Relaxed structures from a DFT study of an O vacancy near the interface of amorphous HfO2 on amorphous In3GaZn2O8

They can include metastable forms and reference structures, such as a clean host or a free molecule. Learned potentials proposed many of the starting structures, and made any amorphous part.

A reaction's end (Ga10H2Hf40In30O159Zn20, charge +2), relaxed in r2SCAN:
261
Lattice="11 0 0 0 11 0 0 0 26.6804" pbc="T T T"
In 1.742 9.312 0.243
O 4.176 5.648 0.43
O 5.136 10.951 0.496
Ga 0.71 3.946 0.627
O 3.418 8.202 0.782
In 9.595 1.767 0.942
O 10.857 5.471 1.033
Zn 5.112 1.809 1.121
O 0.263 7.991 1.118
O 6.983 5.235 1.439
Zn 6.947 7.31 1.361
O 8.893 7.203 1.517
O 7.495 9.588 1.468
H 2.556 4.503 1.834
In 9.634 9.387 1.769
In 4.929 9.417 1.899
O 0.66 2.659 1.95
O 0.773 10.269 1.964
In 1.954 0.975 2.058
In 3.767 6.461 2.242
Zn 7.254 0.366 2.268
In 8.846 5.221 2.397
Ga 0.474 6.659 2.367
O 9.268 0.386 2.49
O 3.687 2.049 2.544
O 6.523 2.242 2.484
Zn 5.915 4.053 2.486
H 2.222 4.576 2.509
O 9.204 3.19 2.74
O 5.466 7.539 2.782
O 3.206 10.263 2.946
O 2.036 7.13 3.168
O 5.874 10.607 3.498
O 4.636 4.903 3.604
O 10.466 5.945 3.692
In 1.581 9.156 3.662
Zn 4.293 0.592 3.899
O 10.288 9.03 3.852
Zn 7.805 2.41 3.974
In 0.056 3.382 4.003
Zn 3.521 3.255 4.101
O 0.751 1.295 4.279
O 7.885 5.616 4.266
In 10.007 0.089 4.515
O 1.919 4.107 4.686
In 5.822 6.561 4.719
In 9.24 7.375 4.755
O 7.3 8.085 4.938
O 8.067 0.68 4.953
In 6.697 9.951 5.335
O 3.551 1.559 5.393
O 9.84 3.668 5.636
O 3.848 7.011 5.59
O 7.081 3.1 5.663
O 1.836 9.279 5.697
Ga 8.119 4.641 5.879
In 2.61 5.388 6.224
O 4.705 9.863 6.172
In 1.53 1.167 6.26
O 6.345 5.514 6.418
O 10.677 0.047 6.52
Ga 3.386 8.562 6.493
O 9.911 7.994 6.593
Ga 4.291 0.542 6.865
Zn 5.537 3.651 6.919
In 7.652 1.449 6.974
Zn 0.367 9.183 7.009
O 7.433 10.386 7.226
O 5.588 1.653 7.425
O 8.867 5.355 7.427
O 3.826 4.305 7.469
O 1.011 5.6 7.462
In 10.601 4.018 7.693
O 2.75 0.305 7.783
O 0.875 2.296 7.922
Ga 9.154 7.091 7.971
O 9.099 2.357 8.084
Zn 6.374 6.099 8.223
O 2.855 8.152 8.208
In 10.314 0.593 8.581
O 6.34 4.111 8.823
O 7.544 7.589 8.761
O 0.53 9.8 8.865
Zn 1.48 6.769 8.989
In 7.036 9.71 9.126
O 10.427 7.05 9.302
Zn 2.09 2.023 9.406
Zn 5.425 1.345 9.457
In 2.673 9.834 9.511
In 4.303 4.5 9.56
O 4.961 10.414 9.577
O 7.299 1.203 9.694
O 9.076 10.052 9.728
In 8.026 3.379 9.767
O 10.052 4.27 9.805
O 5.269 6.462 9.844
O 3.978 2.478 9.868
O 2.643 5.679 10.234
Ga 10.531 8.826 10.27
O 10.445 1.236 10.525
O 2.316 0.496 10.704
O 1.355 8.047 10.703
Ga 9.802 5.937 10.796
In 7.011 7.09 11.039
In 3.756 7.219 11.14
O 1.648 2.992 11.201
O 8.008 5.282 11.171
O 6.641 9.124 11.171
In 8.547 0.587 11.266
O 9.167 7.691 11.342
In 10.599 3.061 11.619
O 3.543 9.192 11.588
Ga 5.146 10.156 11.574
O 8.488 2.711 11.771
Zn 0.788 0.41 11.858
In 3.567 1.951 11.936
O 4.053 4.105 12.081
In 2.026 4.821 12.12
O 10.819 9.717 12.08
O 5.435 0.919 12.218
O 10.867 5.263 12.19
O 5.397 6.79 12.557
In 1.343 8.367 12.797
Zn 8.04 4.235 12.907
O 8.073 10.716 13.049
In 9.138 8.818 13.12
O 10.805 1.524 13.155
O 2.6 6.623 13.186
Ga 4.982 5.124 13.265
O 2.584 1.001 13.548
O 5.201 9.879 13.677
O 6.387 4.104 13.796
O 10.713 7.522 13.885
O 1.219 3.95 13.963
Zn 5.87 8.075 14.005
O 7.72 7.711 14.067
Hf 6.356 0.441 14.226
Zn 3.369 10.386 14.34
O 9.184 4.612 14.419
Hf 10.96 5.606 14.395
Zn 9.763 0.737 14.681
Hf 1.17 2.049 14.692
O 2.231 8.783 14.695
O 4.303 5.309 15
O 5.177 1.94 15.087
O 8.068 0.444 15.405
Hf 3.135 7 15.359
O 0.468 10.962 15.383
Zn 8.265 6.72 15.57
O 10.419 2.447 15.665
O 4.886 7.995 15.682
Hf 5.801 3.906 15.766
O 1.474 5.935 15.849
O 2.447 2.39 16.234
O 5.845 10.778 16.19
O 9.979 5.964 16.274
O 3.102 10.731 16.296
O 7.461 2.809 16.378
Hf 9.229 3.873 16.435
O 6.931 5.457 16.389
Hf 1.346 9.749 16.658
Hf 4.323 1.22 16.845
O 7.619 7.95 17.056
Hf 5.798 8.951 17.217
Hf 7.768 0.924 17.326
O 2.51 7.837 17.319
O 4.65 3.421 17.352
O 10.791 8.299 17.375
O 0.113 4.12 17.608
Hf 0.62 6.426 17.667
O 9.464 10.686 17.662
Hf 1.992 3.32 17.921
O 9.225 2.083 18.246
O 8.592 4.648 18.232
O 5.919 1.281 18.32
Hf 9.027 8.812 18.331
Hf 7.043 6.027 18.356
O 5.279 7.391 18.433
O 7.211 10.035 18.536
O 1.281 10.67 18.478
O 4.471 9.905 18.555
O 3.344 1.891 18.684
O 2.164 5.184 18.739
O 0.874 2.135 19.135
Hf 10.467 0.561 19.226
Hf 3.552 8.144 19.325
Hf 5.213 3.005 19.425
Hf 10.015 3.678 19.434
O 5.961 4.828 19.389
O 10.645 5.868 19.521
O 8.313 7.197 19.501
O 1.435 7.711 19.74
O 9.995 9.477 20.003
Hf 2.487 0.653 20.077
Hf 5.898 10.714 20.051
O 6.8 2.423 20.495
Hf 1.488 5.775 20.641
O 4.496 1.035 20.743
O 9.8 1.931 20.703
O 3.583 6.615 20.676
O 2.705 9.682 20.737
O 8.695 4.504 20.76
O 0.623 0.175 21.009
O 5.105 9.063 20.959
O 4.255 3.683 21.134
O 0.456 3.982 21.058
Hf 9.254 6.358 21.142
Hf 0.683 9.064 21.188
O 7.341 10.689 21.398
O 2.278 1.913 21.715
O 0.065 6.965 21.906
Hf 7.438 3.477 21.973
Hf 0.296 2.136 22.056
O 7.968 7.604 22.118
Hf 4.355 5.479 22.186
O 6.36 5.19 22.421
O 2.231 5.609 22.541
Hf 4.12 2.137 22.628
Hf 3.899 9.104 22.58
Hf 8.163 9.52 22.667
O 1.948 8.531 22.829
O 10.186 9.378 22.8
O 4.14 0.007 23.136
O 8.796 5.383 23.108
O 6.161 2.341 23.25
O 8.871 2.6 23.241
O 4.797 7.337 23.324
O 4.013 4.041 23.617
O 0.618 0.633 23.728
O 0.41 3.209 23.837
Hf 7.162 6.594 23.812
Hf 1.319 6.84 23.812
O 8.602 10.915 24.246
O 7.197 8.659 24.282
Hf 9.678 4.182 24.467
Hf 7.505 1.686 24.646
O 3.197 1.847 24.576
Hf 10.489 10.221 24.664
O 6.118 0.18 24.894
O 10.886 5.875 24.918
O 3.703 9.184 24.928
O 5.683 5.758 25.105
O 2.763 6.27 25.066
Hf 1.181 1.845 25.242
O 0.57 8.482 25.244
Hf 4.128 0.113 25.252
O 8.021 3.497 25.457
O 8.341 6.311 25.512
Hf 3.866 4.26 25.583
Hf 4.396 7.349 25.645
Hf 7.239 9.878 26.067
O 10.862 0.529 26.212
O 10.498 3.095 26.204
O 9.249 9.126 26.16
O 2.153 3.502 26.327
Zn 6.74 4.615 26.318
Hf 9.984 7.147 26.285
O 5.272 3.086 26.374
O 2.424 0.345 26.553
O 7.911 0.926 26.632
O 5.978 8.274 26.627

A reaction's end (Ga10H2Hf40In30O159Zn20, charge +2), relaxed in r2SCAN:
261
Lattice="11 0 0 0 11 0 0 0 26.6804" pbc="T T T"
O 5.237 3.2 -0.002
In 1.714 9.278 0.254
O 4.222 5.721 0.43
O 5.073 10.847 0.461
H 2.797 3.046 0.719
Ga 0.693 4.085 0.745
O 3.423 8.223 0.777
In 9.568 1.831 0.943
O 10.396 5.39 0.868
Zn 5.069 1.637 1.119
O 0.356 7.804 1.087
O 6.97 5.327 1.418
Zn 6.914 7.407 1.444
O 7.405 9.628 1.471
O 8.854 7.323 1.598
H 1.717 5.192 1.721
In 9.594 9.368 1.785
O 0.701 10.184 1.923
O 0.585 2.722 1.996
Zn 5.708 4.01 1.999
In 4.837 9.424 1.972
Zn 7.242 0.372 2.34
In 1.744 0.947 2.259
Ga 0.629 6.431 2.281
In 3.68 6.424 2.252
O 3.507 2.083 2.391
In 8.799 5.23 2.375
O 9.26 0.38 2.47
O 6.371 2.196 2.509
O 9.097 3.171 2.742
O 5.384 7.542 2.792
O 3.1 10.311 2.983
O 2.035 7.16 3.265
O 4.625 4.849 3.431
O 5.793 10.605 3.516
O 10.522 5.821 3.609
In 1.507 9.11 3.696
Zn 4.255 0.665 3.857
Zn 7.657 2.47 3.947
Zn 3.444 3.335 3.93
O 10.262 9.05 3.878
In 10.997 3.488 4.006
O 0.702 1.287 4.247
O 7.936 5.63 4.292
In 9.932 0.114 4.519
In 5.824 6.525 4.67
In 9.254 7.352 4.697
O 1.897 4.03 4.768
O 7.982 0.683 4.915
O 7.296 8.084 4.855
In 6.661 9.92 5.34
O 3.515 1.558 5.363
O 3.86 6.963 5.607
O 7.068 3.106 5.687
O 9.826 3.672 5.67
O 1.826 9.255 5.724
Ga 8.113 4.64 5.902
In 1.511 1.21 6.237
In 2.607 5.357 6.245
O 4.691 9.832 6.197
O 6.331 5.514 6.395
O 10.66 0.067 6.502
Ga 3.377 8.52 6.494
O 9.905 7.954 6.558
Ga 4.257 0.529 6.825
Zn 5.518 3.636 6.916
In 7.636 1.436 6.959
Zn 0.332 9.185 6.988
O 7.445 10.368 7.213
O 5.566 1.623 7.401
O 3.821 4.286 7.497
O 8.835 5.338 7.47
O 1.004 5.595 7.475
In 10.592 4.019 7.708
O 2.728 0.331 7.775
O 0.858 2.297 7.925
Ga 9.146 7.085 7.959
O 9.08 2.344 8.084
Zn 6.366 6.094 8.205
O 2.868 8.135 8.224
In 10.309 0.594 8.574
O 7.535 7.591 8.749
O 6.334 4.103 8.815
O 0.516 9.794 8.846
Zn 1.478 6.77 8.992
In 7.029 9.711 9.118
O 10.416 7.05 9.296
Zn 5.406 1.327 9.426
Zn 2.099 2.012 9.39
In 2.665 9.835 9.492
In 4.309 4.492 9.575
O 4.944 10.399 9.582
O 7.28 1.186 9.688
O 9.071 10.047 9.727
In 8.019 3.374 9.761
O 10.051 4.262 9.812
O 5.275 6.455 9.84
O 3.979 2.468 9.871
O 2.648 5.681 10.241
Ga 10.526 8.823 10.264
O 10.438 1.229 10.523
O 2.312 0.487 10.699
O 1.348 8.05 10.696
Ga 9.803 5.934 10.794
In 7.016 7.091 11.024
In 3.767 7.224 11.126
O 1.653 2.988 11.199
O 8.008 5.279 11.168
O 6.636 9.122 11.168
In 8.535 0.582 11.256
O 9.167 7.688 11.344
In 10.601 3.055 11.611
O 3.535 9.187 11.609
Ga 5.14 10.152 11.573
Zn 0.782 0.408 11.849
O 8.486 2.706 11.764
In 3.569 1.943 11.931
O 4.062 4.102 12.078
In 2.032 4.818 12.118
O 10.822 9.714 12.081
O 5.435 0.91 12.226
O 10.871 5.26 12.19
O 5.404 6.787 12.553
In 1.358 8.372 12.791
Zn 8.052 4.233 12.903
O 8.078 10.717 13.047
In 9.147 8.817 13.12
O 10.819 1.527 13.156
O 2.602 6.621 13.195
Ga 4.994 5.119 13.26
O 2.597 1.003 13.555
O 5.209 9.874 13.687
O 6.399 4.1 13.795
O 10.725 7.523 13.884
O 1.234 3.953 13.968
Zn 5.877 8.069 14.002
O 7.73 7.722 14.081
Hf 6.368 0.433 14.225
Zn 3.38 10.386 14.343
O 9.192 4.621 14.419
Hf 10.974 5.609 14.392
Zn 9.773 0.742 14.672
Hf 1.184 2.053 14.694
O 2.238 8.784 14.703
O 4.318 5.305 14.997
O 5.194 1.935 15.093
Hf 3.149 6.995 15.348
O 8.085 0.43 15.408
O 0.482 10.971 15.389
Zn 8.28 6.715 15.568
O 10.428 2.45 15.662
O 4.9 7.989 15.687
Hf 5.817 3.899 15.764
O 1.49 5.941 15.853
O 2.459 2.385 16.241
O 5.862 10.777 16.2
O 9.996 5.96 16.279
O 3.119 10.729 16.304
O 7.481 2.802 16.379
Hf 9.243 3.873 16.435
O 6.953 5.447 16.391
Hf 1.357 9.754 16.654
Hf 4.346 1.215 16.852
O 7.639 7.938 17.066
Hf 5.821 8.946 17.218
Hf 7.795 0.916 17.326
O 2.531 7.836 17.329
O 4.666 3.415 17.354
O 10.81 8.294 17.376
O 0.136 4.114 17.611
Hf 0.632 6.418 17.667
O 9.495 10.679 17.67
Hf 2.019 3.314 17.929
O 8.61 4.637 18.24
O 5.953 1.284 18.332
O 9.248 2.072 18.258
Hf 9.049 8.807 18.337
Hf 7.066 6.024 18.356
O 5.293 7.391 18.433
O 7.236 10.029 18.531
O 1.309 10.66 18.488
O 4.494 9.9 18.568
O 3.371 1.881 18.692
O 2.183 5.186 18.741
O 0.902 2.128 19.143
Hf 10.495 0.553 19.238
Hf 3.545 8.14 19.282
Hf 5.242 3.007 19.43
Hf 10.041 3.665 19.436
O 5.963 4.84 19.384
O 10.664 5.858 19.527
O 8.341 7.188 19.506
O 1.436 7.709 19.741
O 10.015 9.474 20.014
Hf 2.525 0.64 20.086
Hf 5.938 10.718 20.057
O 6.818 2.461 20.529
Hf 1.505 5.774 20.64
O 9.836 1.923 20.714
O 3.598 6.64 20.668
O 2.748 9.662 20.734
O 4.534 1.038 20.755
O 8.731 4.495 20.766
O 0.663 0.166 21.021
O 5.189 9.094 21.008
O 4.25 3.678 21.122
O 0.486 3.975 21.063
Hf 9.282 6.347 21.145
Hf 0.71 9.059 21.198
O 7.417 10.739 21.364
O 2.314 1.899 21.733
O 0.086 6.956 21.919
Hf 7.484 3.498 22.007
Hf 0.335 2.133 22.063
Hf 4.375 5.478 22.145
O 8.006 7.61 22.11
O 6.378 5.207 22.378
O 2.26 5.612 22.534
Hf 4.152 2.145 22.635
Hf 3.937 9.088 22.576
Hf 8.196 9.543 22.636
O 1.978 8.512 22.824
O 10.212 9.389 22.808
O 4.125 0.009 23.132
O 8.787 5.353 23.132
O 6.202 2.383 23.299
O 8.931 2.598 23.263
O 4.866 7.311 23.313
O 4.055 4.049 23.601
O 0.627 0.627 23.758
O 0.501 3.216 23.837
Hf 7.13 6.645 23.755
Hf 1.349 6.835 23.818
O 7.193 8.707 24.231
O 8.604 10.919 24.238
Hf 9.765 4.161 24.466
O 3.254 1.897 24.625
Hf 7.558 1.685 24.668
Hf 10.479 10.21 24.694
O 6.11 0.235 24.921
O 10.882 5.9 24.896
O 3.724 9.143 24.879
O 5.673 5.689 25.086
O 2.793 6.204 25.067
Hf 4.101 0.086 25.226
O 0.559 8.481 25.242
Hf 1.192 1.788 25.273
O 8.138 3.48 25.535
O 8.28 6.374 25.491
Hf 4.035 4.335 25.561
Hf 4.409 7.368 25.684
Hf 7.215 9.887 26.071
O 10.812 0.539 26.222
O 10.697 3.091 26.19
O 9.239 9.145 26.196
Zn 7.037 4.871 26.252
Hf 9.964 7.134 26.309
O 2.37 0.285 26.451
O 7.904 0.944 26.636
O 2.332 3.443 26.627
O 6.032 8.22 26.552

A reaction's end (Ga10H2Hf40In30O159Zn20, charge +2), relaxed in r2SCAN:
261
Lattice="11 0 0 0 11 0 0 0 26.6804" pbc="T T T"
In 1.746 9.316 0.243
O 4.179 5.65 0.429
O 5.14 10.951 0.496
Ga 0.712 3.948 0.627
O 3.421 8.203 0.783
In 9.598 1.767 0.942
O 10.859 5.473 1.031
Zn 5.116 1.81 1.121
O 0.267 7.992 1.118
O 6.986 5.236 1.44
Zn 6.95 7.312 1.362
O 8.896 7.203 1.517
O 7.498 9.588 1.468
H 2.561 4.499 1.84
In 9.638 9.387 1.769
In 4.932 9.418 1.9
O 0.663 2.662 1.951
O 0.778 10.271 1.966
In 1.957 0.978 2.061
In 3.771 6.461 2.242
Zn 7.258 0.366 2.269
In 8.85 5.221 2.396
Ga 0.478 6.66 2.365
O 9.273 0.386 2.489
O 3.691 2.05 2.545
O 6.528 2.242 2.484
Zn 5.921 4.053 2.489
H 2.228 4.576 2.516
O 9.207 3.19 2.741
O 5.469 7.54 2.783
O 3.21 10.265 2.947
O 2.04 7.13 3.167
O 5.878 10.608 3.499
O 4.642 4.904 3.605
O 10.471 5.943 3.691
In 1.586 9.155 3.662
Zn 4.297 0.592 3.901
O 10.293 9.029 3.851
Zn 7.81 2.409 3.974
In 0.06 3.387 4.004
Zn 3.526 3.256 4.103
O 0.755 1.298 4.279
O 7.89 5.616 4.266
In 10.013 0.09 4.514
O 1.924 4.109 4.686
In 5.827 6.561 4.719
In 9.246 7.374 4.755
O 7.306 8.085 4.937
O 8.072 0.68 4.953
In 6.702 9.951 5.335
O 3.556 1.561 5.394
O 9.845 3.669 5.637
O 3.853 7.012 5.59
O 7.086 3.1 5.663
O 1.84 9.278 5.697
Ga 8.124 4.641 5.879
In 2.615 5.389 6.225
O 4.71 9.864 6.172
In 1.535 1.171 6.259
O 6.349 5.514 6.418
O 10.682 0.049 6.52
Ga 3.391 8.562 6.493
O 9.916 7.995 6.592
Ga 4.296 0.542 6.866
Zn 5.541 3.651 6.919
In 7.657 1.449 6.973
Zn 0.372 9.185 7.008
O 7.438 10.386 7.225
O 5.593 1.654 7.425
O 8.871 5.357 7.428
O 3.83 4.305 7.47
O 1.015 5.601 7.462
In 10.605 4.02 7.693
O 2.754 0.307 7.783
O 0.879 2.298 7.922
Ga 9.158 7.093 7.97
O 9.103 2.358 8.084
Zn 6.378 6.1 8.223
O 2.86 8.154 8.209
In 10.319 0.594 8.581
O 6.345 4.112 8.823
O 7.548 7.59 8.761
O 0.534 9.801 8.865
Zn 1.483 6.77 8.989
In 7.041 9.712 9.126
O 10.431 7.052 9.302
Zn 2.094 2.025 9.406
Zn 5.429 1.347 9.457
In 2.678 9.837 9.511
In 4.307 4.501 9.561
O 4.965 10.415 9.576
O 7.304 1.202 9.694
O 9.081 10.053 9.728
In 8.031 3.38 9.767
O 10.056 4.271 9.805
O 5.273 6.463 9.844
O 3.982 2.479 9.868
O 2.647 5.68 10.234
Ga 10.535 8.828 10.27
O 10.449 1.238 10.524
O 2.32 0.498 10.704
O 1.359 8.047 10.704
Ga 9.806 5.938 10.796
In 7.015 7.092 11.038
In 3.759 7.221 11.138
O 1.652 2.994 11.202
O 8.011 5.284 11.17
O 6.645 9.126 11.171
In 8.552 0.588 11.266
O 9.171 7.692 11.342
In 10.603 3.063 11.62
O 3.547 9.194 11.588
Ga 5.15 10.157 11.574
O 8.492 2.713 11.77
Zn 0.792 0.412 11.858
In 3.571 1.952 11.936
O 4.057 4.107 12.081
In 2.03 4.823 12.12
O 10.823 9.718 12.08
O 5.439 0.921 12.218
O 10.87 5.265 12.19
O 5.399 6.792 12.555
In 1.346 8.368 12.797
Zn 8.044 4.236 12.906
O 8.077 10.718 13.049
In 9.141 8.82 13.12
O 10.808 1.525 13.155
O 2.603 6.625 13.187
Ga 4.985 5.126 13.264
O 2.587 1.002 13.548
O 5.204 9.881 13.677
O 6.39 4.105 13.795
O 10.715 7.524 13.886
O 1.221 3.951 13.963
Zn 5.873 8.076 14.005
O 7.723 7.712 14.066
Hf 6.359 0.443 14.226
Zn 3.373 10.387 14.34
O 9.187 4.614 14.418
Hf 10.963 5.607 14.395
Zn 9.766 0.738 14.681
Hf 1.172 2.05 14.692
O 2.234 8.784 14.695
O 4.306 5.311 14.999
O 5.18 1.941 15.087
O 8.071 0.445 15.406
Hf 3.138 7.001 15.359
O 0.471 10.963 15.384
Zn 8.268 6.722 15.57
O 10.422 2.448 15.665
O 4.89 7.996 15.682
Hf 5.804 3.907 15.765
O 1.478 5.936 15.85
O 2.45 2.391 16.234
O 5.848 10.78 16.19
O 9.982 5.966 16.274
O 3.105 10.732 16.296
O 7.465 2.81 16.378
Hf 9.232 3.874 16.435
O 6.934 5.458 16.388
Hf 1.349 9.751 16.658
Hf 4.326 1.222 16.845
O 7.622 7.951 17.055
Hf 5.801 8.953 17.216
Hf 7.771 0.925 17.326
O 2.513 7.838 17.319
O 4.653 3.423 17.352
O 10.794 8.3 17.374
O 0.116 4.122 17.607
Hf 0.623 6.427 17.667
O 9.466 10.687 17.662
Hf 1.995 3.321 17.921
O 9.228 2.084 18.247
O 8.595 4.649 18.232
O 5.922 1.282 18.32
Hf 9.03 8.813 18.331
Hf 7.046 6.029 18.356
O 5.282 7.392 18.433
O 7.213 10.036 18.536
O 1.284 10.671 18.478
O 4.473 9.906 18.555
O 3.347 1.892 18.684
O 2.167 5.185 18.739
O 0.877 2.136 19.135
Hf 10.47 0.563 19.227
Hf 3.555 8.146 19.324
Hf 5.216 3.007 19.425
Hf 10.019 3.679 19.434
O 5.963 4.829 19.388
O 10.648 5.869 19.52
O 8.316 7.198 19.501
O 1.438 7.713 19.74
O 9.998 9.479 20.003
Hf 2.49 0.654 20.077
Hf 5.901 10.715 20.051
O 6.803 2.425 20.495
Hf 1.49 5.776 20.641
O 4.499 1.036 20.743
O 9.803 1.932 20.703
O 3.586 6.616 20.676
O 2.709 9.683 20.737
O 8.698 4.505 20.76
O 0.626 0.176 21.009
O 5.108 9.064 20.959
O 4.258 3.684 21.134
O 0.459 3.983 21.057
Hf 9.256 6.359 21.142
Hf 0.686 9.065 21.188
O 7.344 10.691 21.398
O 2.281 1.915 21.715
O 0.068 6.966 21.906
Hf 7.442 3.478 21.974
Hf 0.299 2.138 22.057
O 7.971 7.605 22.118
Hf 4.358 5.481 22.186
O 6.363 5.191 22.42
O 2.234 5.61 22.541
Hf 4.123 2.138 22.628
Hf 3.902 9.106 22.58
Hf 8.166 9.522 22.667
O 1.951 8.532 22.829
O 10.189 9.379 22.8
O 4.143 0.008 23.136
O 8.798 5.383 23.107
O 6.164 2.343 23.25
O 8.873 2.602 23.242
O 4.801 7.339 23.324
O 4.016 4.042 23.616
O 0.62 0.635 23.729
O 0.412 3.211 23.837
Hf 7.164 6.595 23.811
Hf 1.322 6.841 23.812
O 8.605 10.917 24.246
O 7.201 8.66 24.282
Hf 9.679 4.184 24.468
Hf 7.508 1.687 24.646
O 3.199 1.847 24.575
Hf 10.492 10.222 24.664
O 6.121 0.181 24.894
O 10.889 5.876 24.917
O 3.706 9.185 24.928
O 5.686 5.759 25.105
O 2.766 6.271 25.065
Hf 1.184 1.847 25.242
O 0.573 8.483 25.244
Hf 4.13 0.115 25.252
O 8.023 3.498 25.458
O 8.345 6.312 25.51
Hf 3.869 4.262 25.583
Hf 4.399 7.35 25.645
Hf 7.242 9.879 26.067
O 10.865 0.53 26.212
O 10.501 3.096 26.205
O 9.252 9.128 26.16
O 2.155 3.505 26.326
Zn 6.742 4.616 26.319
Hf 9.987 7.149 26.284
O 5.274 3.086 26.374
O 2.428 0.348 26.555
O 7.914 0.926 26.633
O 5.982 8.274 26.627
